Relaxed crystal structures

Cs2OsO2F4 (I4/mmm), relaxed in r2SCAN+rVV10:
{"group": "I4/mmm", "cell": {"a": 6.444, "c": 8.596}, "sites": [["Cs", "4d", 0, 0.5, 0.25], ["Os", "2a", 0, 0, 0], ["O", "4e", 0, 0, 0.2021], ["F", "8h", 0.2171, 0.2171, 0]]}

Cs2AuF (P21/m), relaxed in r2SCAN+rVV10:
{"group": "P2_1/m", "cell": {"a": 7.27, "b": 4.262, "c": 9.434, "beta": 106.38}, "sites": [["Cs", "2e", 0.2488, 0.25, 0.9796], ["Cs", "2e", 0.2061, 0.25, 0.3727], ["F", "2e", 0.8518, 0.25, 0.8457], ["Au", "2e", 0.6815, 0.25, 0.3079]]}

Cs2AuF (Pmmm), relaxed in r2SCAN+rVV10:
{"group": "Pmmm", "cell": {"a": 4.303, "b": 5.88, "c": 15.694}, "sites": [["Cs", "1a", 0, 0, 0], ["F", "1e", 0, 0.5, 0], ["Cs", "2t", 0.5, 0.5, 0.128], ["F", "2s", 0.5, 0, 0.1294], ["Cs", "2s", 0.5, 0, 0.3085], ["Au", "2r", 0, 0.5, 0.3174], ["Cs", "1h", 0.5, 0.5, 0.5], ["Au", "1c", 0, 0, 0.5]]}

Cs2AuF (Cmcm), relaxed in r2SCAN+rVV10:
{"group": "Cmcm", "cell": {"a": 4.413, "b": 21.11, "c": 5.865}, "sites": [["Cs", "4c", 0, 0.7927, 0.25], ["Cs", "4c", 0, 0.0726, 0.25], ["F", "4c", 0, 0.206, 0.25], ["Au", "4c", 0, 0.4363, 0.25]]}

CsRbAuF (Cmcm), relaxed in r2SCAN+rVV10:
{"group": "Cmcm", "cell": {"a": 4.409, "b": 20.369, "c": 5.652}, "sites": [["Rb", "4c", 0, 0.7874, 0.25], ["Cs", "4c", 0, 0.0741, 0.25], ["F", "4c", 0, 0.2112, 0.25], ["Au", "4c", 0, 0.4305, 0.25]]}

Cs2AuF (Pmmm), relaxed in r2SCAN:
{"group": "Pmmm", "cell": {"a": 4.4, "b": 5.959, "c": 15.881}, "sites": [["Cs", "1a", 0, 0, 0], ["F", "1e", 0, 0.5, 0], ["Cs", "2t", 0.5, 0.5, 0.1263], ["F", "2s", 0.5, 0, 0.1279], ["Cs", "2s", 0.5, 0, 0.3068], ["Au", "2r", 0, 0.5, 0.3156], ["Cs", "1h", 0.5, 0.5, 0.5], ["Au", "1c", 0, 0, 0.5]]}

Cs2AuF (Pmmm), relaxed in r2SCAN+rVV10:
{"group": "Pmmm", "cell": {"a": 4.257, "b": 5.905, "c": 25.826}, "sites": [["Cs", "1a", 0, 0, 0], ["F", "1e", 0, 0.5, 0], ["Cs", "2t", 0.5, 0.5, 0.082], ["F", "2s", 0.5, 0, 0.0815], ["Cs", "2q", 0, 0, 0.1587], ["F", "2r", 0, 0.5, 0.1598], ["Cs", "2r", 0, 0.5, 0.2689], ["Au", "2s", 0.5, 0, 0.2748], ["Cs", "2q", 0, 0, 0.3868], ["Au", "2t", 0.5, 0.5, 0.3846], ["Cs", "1g", 0, 0.5, 0.5], ["Au", "1d", 0.5, 0, 0.5]]}

Cs2AuF (Cmcm), relaxed in r2SCAN+rVV10:
{"group": "Cmcm", "cell": {"a": 4.275, "b": 41.502, "c": 5.894}, "sites": [["Cs", "4c", 0, 0.7761, 0.25], ["Cs", "4c", 0, 0.6765, 0.25], ["Cs", "4c", 0, 0.3916, 0.25], ["Cs", "4c", 0, 0.5342, 0.25], ["F", "4c", 0, 0.2242, 0.25], ["F", "4c", 0, 0.3238, 0.25], ["Au", "4c", 0, 0.1038, 0.25], ["Au", "4c", 0, 0.9628, 0.25]]}
